Relaxed crystal structures

Cs2KSmCl6 (Fm-3m), relaxed in r2SCAN+rVV10:
{"group": "Fm-3m", "cell": {"a": 11.19}, "sites": [["Cs", "8c", 0.25, 0.25, 0.25], ["K", "4a", 0, 0, 0], ["Sm", "4b", 0.5, 0.5, 0.5], ["Cl", "24e", 0.2611, 0, 0]]}

Cs2KYF6 (Fm-3m), relaxed in r2SCAN+rVV10:
{"group": "Fm-3m", "cell": {"a": 9.361}, "sites": [["Cs", "8c", 0.25, 0.25, 0.25], ["K", "4a", 0, 0, 0], ["Y", "4b", 0.5, 0.5, 0.5], ["F", "24e", 0.2691, 0, 0]]}

Cs2NaAlF6 (Fm-3m), relaxed in r2SCAN+rVV10:
{"group": "Fm-3m", "cell": {"a": 8.528}, "sites": [["Cs", "8c", 0.25, 0.25, 0.25], ["Na", "4a", 0, 0, 0], ["Al", "4b", 0.5, 0.5, 0.5], ["F", "24e", 0.285, 0, 0]]}

Cs2CaMgF6 (Fm-3m), relaxed in r2SCAN+rVV10:
{"group": "Fm-3m", "cell": {"a": 8.62}, "sites": [["Cs", "8c", 0.25, 0.25, 0.25], ["Ca", "4a", 0, 0, 0], ["Mg", "4b", 0.5, 0.5, 0.5], ["F", "24e", 0.2647, 0, 0]]}

Cs2LiLuF6 (Fm-3m), relaxed in r2SCAN+rVV10:
{"group": "Fm-3m", "cell": {"a": 8.684}, "sites": [["Cs", "8c", 0.25, 0.25, 0.25], ["Li", "4a", 0, 0, 0], ["Lu", "4b", 0.5, 0.5, 0.5], ["F", "24e", 0.2521, 0, 0]]}

Cs2LiYF6 (Fm-3m), relaxed in r2SCAN+rVV10:
{"group": "Fm-3m", "cell": {"a": 8.726}, "sites": [["Cs", "8c", 0.25, 0.25, 0.25], ["Li", "4a", 0, 0, 0], ["Y", "4b", 0.5, 0.5, 0.5], ["F", "24e", 0.2497, 0, 0]]}

CsPF6 (Fm-3m), relaxed in r2SCAN+rVV10:
{"group": "Fm-3m", "cell": {"a": 9.167}, "sites": [["Cs", "4b", 0.5, 0.5, 0.5], ["P", "4a", 0, 0, 0], ["F", "24e", 0.1762, 0, 0]]}

CsKMg2F6 (Fm-3m), relaxed in r2SCAN+rVV10:
{"group": "Fm-3m", "cell": {"a": 8.149}, "sites": [["Cs", "4a", 0, 0, 0], ["K", "4b", 0.5, 0.5, 0.5], ["Mg", "8c", 0.25, 0.25, 0.25], ["F", "24d", 0, 0.25, 0.25]]}
